Relaxed structures from a DFT study of Zn on Ga's site at the As core of the 30° Shockley partial in GaAs (F-43m)

They can include metastable forms and reference structures, such as a clean host or a free molecule. Learned potentials proposed many of the starting structures, and made any amorphous part.

The defect in the dipole's cell (As288Ga287Zn, charge +1), relaxed in r2SCAN:
576
Lattice="21.4436 -19.6645 0.9696 20.3312 19.6645 -0.8532 0 0 16.0337" pbc="T T T"
As 12.493 9.412 -0.364
Ga 28.723 10.228 -0.287
As 17.189 6.13 -0.187
As 24.149 6.123 -0.155
Ga 19.507 6.938 -0.156
Ga 26.455 6.937 -0.206
As 19.484 9.394 -0.17
As 26.425 9.389 -0.212
Ga 14.826 10.215 -0.238
Ga 21.8 10.206 -0.164
As 14.854 12.678 -0.21
Ga 24.114 13.479 -0.156
As 21.909 2.851 -0.072
Ga 17.243 3.674 -0.119
Ga 24.215 3.669 -0.098
As 21.803 12.663 -0.129
Ga 17.184 13.487 -0.14
As 17.253 15.946 -0.05
As 24.139 15.933 -0.081
Ga 15.187 0.392 0.041
Ga 22.022 0.397 0.048
Ga 19.583 16.778 -0.027
Ga 26.863 -2.859 0.239
As 12.955 -0.442 0.178
Ga 12.99 -2.883 0.284
As 29.295 -6.934 0.402
As 31.643 -3.586 0.395
Ga 10.732 -6.29 0.473
Ga 31.624 -6.069 0.495
As 10.762 -3.886 0.483
As 8.394 -7.004 0.595
Ga 6.104 -2.894 0.717
Ga 33.997 -2.811 0.858
As 6.137 -0.423 0.852
Ga 3.905 0.445 0.962
As 41.226 -0.422 1.098
Ga 38.937 0.412 1.164
As 4.223 2.886 1.201
As 34.164 -0.368 1.287
Ga 6.593 3.679 1.268
As 6.642 6.141 1.37
Ga 34.491 3.748 1.507
As 34.53 6.189 1.542
Ga 8.987 6.932 1.556
Ga 11.328 10.254 1.615
As 11.41 2.798 1.664
As 32.193 2.992 1.679
As 13.688 6.136 1.716
Ga 29.909 6.998 1.674
As 29.892 9.436 1.694
As 9.618 -0.604 1.789
Ga 13.699 3.673 1.785
As 27.622 6.135 1.79
Ga 16.01 6.946 1.801
Ga 22.985 6.933 1.849
As 15.999 9.405 1.78
As 22.957 9.388 1.837
Ga 18.321 10.213 1.831
Ga 25.266 10.2 1.8
As 25.259 12.651 1.83
As 18.423 2.854 1.908
As 25.381 2.855 1.911
Ga 20.735 3.666 1.919
Ga 27.68 3.678 1.851
As 20.673 6.122 1.857
As 18.338 12.672 1.868
Ga 20.657 13.488 1.885
As 23.219 -0.419 2.049
As 30.044 -0.41 1.955
Ga 25.52 0.402 2.01
As 20.711 15.946 1.971
Ga 23.028 16.776 1.95
As 16.261 -0.412 2.116
Zn 11.784 0.418 2.113
Ga 18.558 0.402 2.071
As 18.732 -16.788 2.211
Ga 21.045 -15.956 2.173
As 21.043 -3.684 2.193
Ga 16.397 -2.863 2.221
Ga 23.356 -2.872 2.194
As 21.111 -13.501 2.255
Ga 16.502 -12.668 2.316
Ga 23.433 -12.684 2.263
As 16.506 -10.218 2.34
As 23.455 -10.226 2.293
Ga 18.815 -9.404 2.295
Ga 25.78 -9.414 2.335
As 18.791 -6.951 2.278
As 25.771 -6.956 2.309
Ga 21.104 -6.138 2.261
As 14.105 -3.695 2.312
As 28.053 -3.678 2.286
Ga 30.374 -2.823 2.322
Ga 14.155 -6.144 2.356
Ga 28.096 -6.135 2.38
Ga 9.545 -2.977 2.402
Ga 32.17 0.652 2.384
As 30.449 -10.254 2.483
Ga 11.877 -9.435 2.47
As 11.862 -6.995 2.498
As 32.793 -6.933 2.534
Ga 7.231 -6.199 2.612
As 7.248 -3.761 2.667
Ga 7.525 0.385 2.73
Ga 35.133 -6.152 2.753
As 35.19 -3.691 2.842
Ga 37.544 -2.891 2.93
As 2.835 -0.423 2.972
Ga 0.553 0.422 3.037
As 37.791 -0.436 3.15
Ga 35.506 0.366 3.255
As 7.801 2.814 3.256
As 35.619 2.855 3.465
Ga 10.18 3.59 3.577
As 10.159 6.079 3.595
Ga 33.381 6.991 3.565
As 12.492 9.407 3.647
Ga 31.086 3.846 3.692
As 31.052 6.261 3.682
Ga 12.488 6.929 3.693
Ga 28.736 10.227 3.718
As 14.908 2.844 3.83
As 28.842 2.86 3.844
As 17.182 6.121 3.821
Ga 26.462 6.948 3.799
As 19.485 9.393 3.838
As 26.43 9.399 3.794
Ga 14.822 10.219 3.772
Ga 21.802 10.208 3.844
As 14.845 12.684 3.802
As 21.913 2.853 3.932
Ga 17.229 3.661 3.889
Ga 24.216 3.669 3.909
As 24.156 6.124 3.851
Ga 19.502 6.934 3.854
As 21.814 12.668 3.878
Ga 17.175 13.487 3.874
Ga 24.129 13.488 3.851
As 24.182 15.948 3.925
Ga 22.057 0.4 4.043
Ga 28.915 0.379 3.98
As 17.234 15.946 3.97
Ga 19.562 16.775 3.987
As 19.762 -0.417 4.064
As 26.628 -0.422 4.058
Ga 15.021 0.391 4.1
As 22.187 -16.781 4.173
Ga 17.579 -15.962 4.23
Ga 24.519 -15.952 4.181
As 17.574 -3.688 4.22
As 24.533 -3.691 4.222
Ga 19.876 -2.87 4.188
As 12.716 -0.445 4.199
As 17.644 -13.504 4.304
As 24.59 -13.497 4.27
Ga 19.955 -12.682 4.267
Ga 26.925 -12.686 4.332
As 19.97 -10.225 4.297
Ga 22.287 -9.41 4.293
As 15.328 -6.962 4.343
As 22.269 -6.954 4.274
Ga 17.631 -6.14 4.284
Ga 24.59 -6.145 4.298
Ga 12.945 -2.863 4.32
Ga 26.851 -2.867 4.255
As 13.051 -10.239 4.441
As 26.954 -10.223 4.353
Ga 15.351 -9.409 4.355
As 29.3 -6.931 4.409
As 31.66 -3.583 4.4
Ga 29.288 -9.405 4.461
Ga 10.671 -6.129 4.487
Ga 31.63 -6.068 4.501
As 10.637 -3.657 4.492
As 8.384 -6.992 4.601
Ga 6.173 -2.9 4.716
As 6.419 -0.437 4.807
Ga 34.038 -2.847 4.852
Ga 4.099 0.417 4.935
Ga 32.254 0.648 4.868
As 41.154 -0.424 5.128
Ga 38.866 0.416 5.207
As 4.253 2.875 5.2
Ga 6.608 3.673 5.249
As 34.38 -0.434 5.283
As 6.65 6.137 5.366
Ga 34.511 3.753 5.486
As 32.229 2.973 5.643
As 34.538 6.192 5.55
Ga 8.989 6.934 5.557
Ga 11.327 10.255 5.623
As 11.382 2.774 5.702
As 13.671 6.109 5.728
Ga 29.904 7.005 5.712
As 29.89 9.441 5.714
Ga 13.713 3.64 5.804
Ga 27.671 3.683 5.83
As 27.616 6.138 5.798
Ga 16 6.93 5.808
As 15.993 9.393 5.785
As 22.957 9.387 5.845
Ga 18.318 10.205 5.838
Ga 25.267 10.198 5.809
As 25.257 12.648 5.844
As 30.243 -0.353 5.95
As 18.43 2.855 5.911
As 25.374 2.855 5.919
Ga 20.74 3.668 5.925
As 20.676 6.122 5.864
Ga 22.988 6.933 5.854
As 18.34 12.665 5.872
Ga 20.66 13.485 5.888
Ga 23.035 16.781 5.944
Ga 18.591 0.404 6.045
Ga 25.483 0.401 6.048
As 20.718 15.944 5.969
As 16.305 -0.422 6.063
As 23.192 -0.422 6.076
As 18.718 -16.786 6.224
Ga 21.035 -15.954 6.185
As 21.041 -3.686 6.207
Ga 16.409 -2.873 6.216
Ga 23.352 -2.874 6.206
As 21.107 -13.499 6.265
Ga 16.507 -12.665 6.322
Ga 23.428 -12.676 6.272
As 23.455 -10.22 6.301
Ga 18.816 -9.404 6.306
Ga 25.783 -9.407 6.345
As 18.79 -6.951 6.292
As 25.779 -6.947 6.316
Ga 21.102 -6.14 6.273
As 14.12 -3.718 6.293
As 28.077 -3.659 6.29
Ga 30.403 -2.787 6.321
Ga 11.658 0.365 6.266
As 16.507 -10.216 6.352
Ga 11.877 -9.441 6.444
As 11.865 -7.002 6.437
Ga 14.164 -6.164 6.354
Ga 28.107 -6.122 6.386
As 30.45 -10.254 6.491
As 32.789 -6.932 6.545
Ga 7.229 -6.21 6.63
Ga 9.531 -3.005 6.618
As 7.228 -3.771 6.712
Ga 35.127 -6.15 6.773
As 35.175 -3.689 6.879
As 2.874 -0.415 6.91
Ga 7.362 0.43 6.938
Ga 37.524 -2.879 6.952
Ga 0.586 0.423 6.992
As 37.707 -0.418 7.206
As 9.531 -0.613 7.253
Ga 35.409 0.442 7.343
As 7.762 2.852 7.283
As 35.601 2.9 7.485
Ga 10.157 3.596 7.621
As 10.154 6.08 7.602
Ga 33.374 6.995 7.572
Ga 31.088 3.728 7.679
As 31.071 6.18 7.681
Ga 12.486 6.929 7.703
As 12.492 9.406 7.654
Ga 28.723 10.226 7.73
As 14.942 2.848 7.846
As 28.815 2.884 7.842
As 17.19 6.131 7.828
Ga 26.455 6.937 7.811
As 19.485 9.395 7.847
As 26.425 9.389 7.804
Ga 14.825 10.211 7.779
As 14.853 12.675 7.807
Ga 29.001 0.439 7.914
As 21.91 2.851 7.943
Ga 17.253 3.676 7.896
Ga 24.215 3.669 7.919
As 24.149 6.123 7.862
Ga 19.508 6.938 7.861
Ga 21.801 10.206 7.853
As 21.804 12.663 7.888
Ga 17.183 13.486 7.877
Ga 24.115 13.478 7.86
As 24.139 15.934 7.936
As 26.701 -0.409 8.034
As 17.252 15.945 7.967
Ga 19.582 16.777 7.99
As 19.726 -0.416 8.085
Ga 15.215 0.408 8.073
Ga 22.026 0.397 8.064
As 22.195 -16.782 8.172
Ga 17.579 -15.958 8.246
Ga 24.527 -15.955 8.178
As 17.563 -3.686 8.232
As 24.544 -3.684 8.227
Ga 19.867 -2.869 8.199
As 12.971 -0.458 8.179
As 17.643 -13.501 8.315
As 24.592 -13.499 8.27
Ga 19.954 -12.681 8.277
Ga 26.929 -12.696 8.333
As 19.974 -10.225 8.305
Ga 22.29 -9.409 8.303
As 22.276 -6.953 8.282
Ga 17.622 -6.14 8.295
Ga 24.597 -6.14 8.304
Ga 12.993 -2.917 8.311
Ga 26.863 -2.858 8.255
As 26.954 -10.23 8.359
Ga 15.341 -9.413 8.366
As 15.316 -6.963 8.359
As 29.295 -6.935 8.42
As 31.643 -3.586 8.412
As 13.03 -10.221 8.45
Ga 29.287 -9.409 8.469
Ga 10.733 -6.302 8.488
Ga 31.623 -6.07 8.512
As 10.759 -3.894 8.493
As 8.393 -7.006 8.61
Ga 6.105 -2.898 8.731
Ga 33.997 -2.811 8.875
As 6.146 -0.425 8.87
Ga 3.909 0.444 8.98
As 41.225 -0.422 9.115
Ga 38.936 0.413 9.181
As 4.224 2.886 9.219
As 34.163 -0.369 9.304
Ga 6.59 3.685 9.281
As 6.64 6.144 9.386
Ga 34.49 3.748 9.524
As 34.529 6.189 9.559
Ga 8.987 6.926 9.573
Ga 11.327 10.251 9.632
As 11.424 2.807 9.7
As 32.192 2.992 9.696
As 13.685 6.127 9.735
Ga 29.909 6.997 9.691
As 29.892 9.436 9.711
As 9.585 -0.622 9.782
Ga 13.74 3.668 9.812
As 27.622 6.135 9.807
Ga 16.011 6.941 9.818
As 15.997 9.401 9.797
Ga 18.32 10.211 9.848
Ga 25.269 10.203 9.817
As 25.263 12.655 9.847
As 18.429 2.856 9.925
As 25.382 2.856 9.927
Ga 20.74 3.668 9.936
Ga 27.68 3.679 9.868
As 20.675 6.123 9.874
Ga 22.987 6.935 9.866
As 22.959 9.39 9.854
As 18.338 12.67 9.885
Ga 20.657 13.487 9.902
As 30.044 -0.41 9.972
Ga 25.522 0.402 10.027
As 20.711 15.945 9.988
Ga 23.028 16.776 9.968
As 16.279 -0.416 10.135
As 23.223 -0.42 10.066
Ga 11.77 0.394 10.106
Ga 18.575 0.405 10.089
As 18.732 -16.788 10.228
Ga 21.045 -15.956 10.19
As 21.047 -3.685 10.21
Ga 16.41 -2.87 10.238
Ga 23.359 -2.872 10.211
As 21.111 -13.501 10.272
Ga 16.502 -12.67 10.333
Ga 23.432 -12.684 10.279
As 23.454 -10.226 10.309
Ga 18.816 -9.406 10.312
As 18.794 -6.954 10.295
As 25.77 -6.956 10.325
Ga 21.106 -6.139 10.278
As 14.117 -3.706 10.331
As 28.053 -3.678 10.303
Ga 30.373 -2.823 10.339
As 16.507 -10.222 10.357
Ga 25.779 -9.414 10.351
Ga 14.159 -6.158 10.374
Ga 28.095 -6.134 10.396
Ga 9.562 -3.009 10.426
Ga 32.169 0.652 10.401
As 30.449 -10.259 10.5
Ga 11.878 -9.439 10.487
As 11.863 -6.998 10.515
As 32.792 -6.935 10.551
Ga 7.236 -6.198 10.63
As 7.253 -3.755 10.683
Ga 35.132 -6.153 10.77
Ga 7.498 0.415 10.761
As 35.19 -3.692 10.859
Ga 37.543 -2.892 10.947
As 2.835 -0.423 10.989
Ga 0.553 0.422 11.052
As 37.79 -0.437 11.166
Ga 35.505 0.366 11.271
As 7.8 2.829 11.276
As 35.618 2.855 11.482
Ga 10.18 3.581 11.636
As 10.162 6.07 11.61
Ga 33.381 6.99 11.582
Ga 31.086 3.846 11.709
As 31.052 6.261 11.699
Ga 12.49 6.926 11.715
As 12.492 9.404 11.663
Ga 28.737 10.227 11.735
As 17.184 6.124 11.84
Ga 26.463 6.949 11.816
As 26.431 9.4 11.811
Ga 14.822 10.217 11.789
As 14.845 12.683 11.819
As 14.922 2.852 11.862
As 28.842 2.86 11.861
Ga 17.246 3.666 11.911
Ga 24.218 3.67 11.926
As 24.157 6.126 11.868
Ga 19.505 6.936 11.871
As 19.486 9.394 11.855
Ga 21.803 10.209 11.861
As 21.816 12.668 11.895
Ga 17.175 13.486 11.891
Ga 24.13 13.488 11.868
As 24.184 15.949 11.941
Ga 28.915 0.379 11.997
As 21.915 2.854 11.95
As 17.234 15.946 11.987
Ga 19.561 16.775 12.003
As 19.772 -0.418 12.081
As 26.629 -0.421 12.076
Ga 15.051 0.404 12.108
Ga 22.063 0.401 12.06
As 22.187 -16.781 12.19
Ga 17.579 -15.963 12.247
Ga 24.519 -15.952 12.199
As 17.58 -3.691 12.238
As 24.533 -3.691 12.239
Ga 19.881 -2.871 12.205
As 12.727 -0.432 12.227
As 17.644 -13.505 12.322
As 24.588 -13.496 12.287
Ga 19.954 -12.682 12.284
As 19.97 -10.226 12.314
Ga 22.288 -9.411 12.31
As 22.27 -6.955 12.292
Ga 17.635 -6.143 12.3
Ga 24.591 -6.145 12.315
Ga 12.943 -2.88 12.324
Ga 26.851 -2.867 12.272
Ga 26.923 -12.685 12.35
As 26.954 -10.222 12.369
Ga 15.353 -9.414 12.372
As 15.332 -6.967 12.362
As 29.299 -6.931 12.425
As 31.66 -3.583 12.416
As 13.052 -10.24 12.459
Ga 29.288 -9.404 12.476
Ga 10.674 -6.135 12.507
Ga 31.629 -6.067 12.517
As 10.637 -3.659 12.522
As 8.385 -6.991 12.619
Ga 6.175 -2.899 12.737
As 6.419 -0.435 12.833
Ga 34.038 -2.847 12.869
Ga 32.254 0.648 12.885
Ga 4.097 0.418 12.952
As 41.153 -0.424 13.144
Ga 38.865 0.416 13.223
As 4.253 2.876 13.218
As 34.38 -0.434 13.3
Ga 6.607 3.676 13.283
As 6.65 6.14 13.382
Ga 34.511 3.753 13.502
As 34.538 6.193 13.567
Ga 8.99 6.937 13.573
Ga 11.327 10.257 13.639
As 11.38 2.779 13.741
As 32.229 2.973 13.66
As 13.672 6.11 13.749
Ga 29.904 7.006 13.729
As 29.89 9.442 13.731
Ga 13.715 3.641 13.836
Ga 27.671 3.683 13.847
As 27.617 6.139 13.815
Ga 16.001 6.931 13.828
As 15.994 9.394 13.803
Ga 25.267 10.198 13.827
As 18.434 2.856 13.933
As 25.375 2.856 13.937
Ga 20.743 3.669 13.943
As 20.678 6.123 13.881
Ga 22.989 6.934 13.871
As 22.957 9.388 13.862
Ga 18.319 10.205 13.855
As 25.257 12.648 13.861
As 18.34 12.665 13.889
Ga 20.66 13.485 13.905
As 30.243 -0.353 13.967
As 20.718 15.944 13.985
Ga 23.035 16.782 13.961
As 16.309 -0.421 14.075
As 23.193 -0.422 14.094
Ga 18.594 0.405 14.057
Ga 25.483 0.401 14.066
As 18.718 -16.786 14.241
Ga 21.034 -15.954 14.202
As 21.041 -3.686 14.226
Ga 16.407 -2.874 14.228
Ga 23.352 -2.874 14.224
As 21.107 -13.498 14.282
Ga 16.507 -12.665 14.34
Ga 23.428 -12.676 14.29
As 23.455 -10.22 14.318
Ga 18.816 -9.404 14.324
As 18.79 -6.951 14.31
As 25.779 -6.947 14.334
Ga 21.102 -6.14 14.291
As 14.119 -3.713 14.307
As 28.077 -3.659 14.307
Ga 30.403 -2.787 14.337
Ga 11.64 0.373 14.323
As 16.507 -10.216 14.371
Ga 25.783 -9.407 14.362
Ga 14.164 -6.16 14.365
Ga 28.107 -6.121 14.403
As 30.45 -10.252 14.503
Ga 11.878 -9.439 14.462
As 11.866 -7 14.457
As 32.789 -6.931 14.561
Ga 7.229 -6.21 14.649
As 7.227 -3.772 14.731
Ga 9.526 -2.997 14.651
Ga 35.128 -6.149 14.789
As 35.175 -3.688 14.895
As 2.87 -0.415 14.926
Ga 37.524 -2.879 14.968
Ga 0.583 0.423 15.007
Ga 7.363 0.437 14.965
As 37.707 -0.418 15.222
As 9.517 -0.615 15.294
As 7.772 2.859 15.304
Ga 35.41 0.442 15.36
As 35.601 2.9 15.502
As 10.151 6.096 15.613
Ga 33.374 6.996 15.589
Ga 10.171 3.618 15.674
Ga 31.088 3.729 15.696
As 31.071 6.181 15.698
Ga 12.485 6.937 15.723
Ga 29.001 0.439 15.932
As 14.936 2.844 15.871
As 28.815 2.884 15.859
As 19.72 -0.415 16.102
As 26.701 -0.409 16.052
As 22.195 -16.782 16.189
Ga 24.527 -15.954 16.197
As 24.543 -3.683 16.245
Ga 19.862 -2.867 16.215
Ga 17.579 -15.958 16.263
As 17.643 -13.5 16.333
As 24.593 -13.499 16.287
Ga 19.954 -12.681 16.295
As 19.974 -10.224 16.323
Ga 22.291 -9.408 16.32
As 22.276 -6.952 16.3
Ga 17.619 -6.136 16.311
Ga 24.596 -6.14 16.322
As 17.557 -3.682 16.25
Ga 26.93 -12.696 16.353
As 26.955 -10.23 16.376
Ga 15.34 -9.408 16.383
As 15.312 -6.957 16.375
As 13.03 -10.219 16.468
Ga 29.287 -9.409 16.484
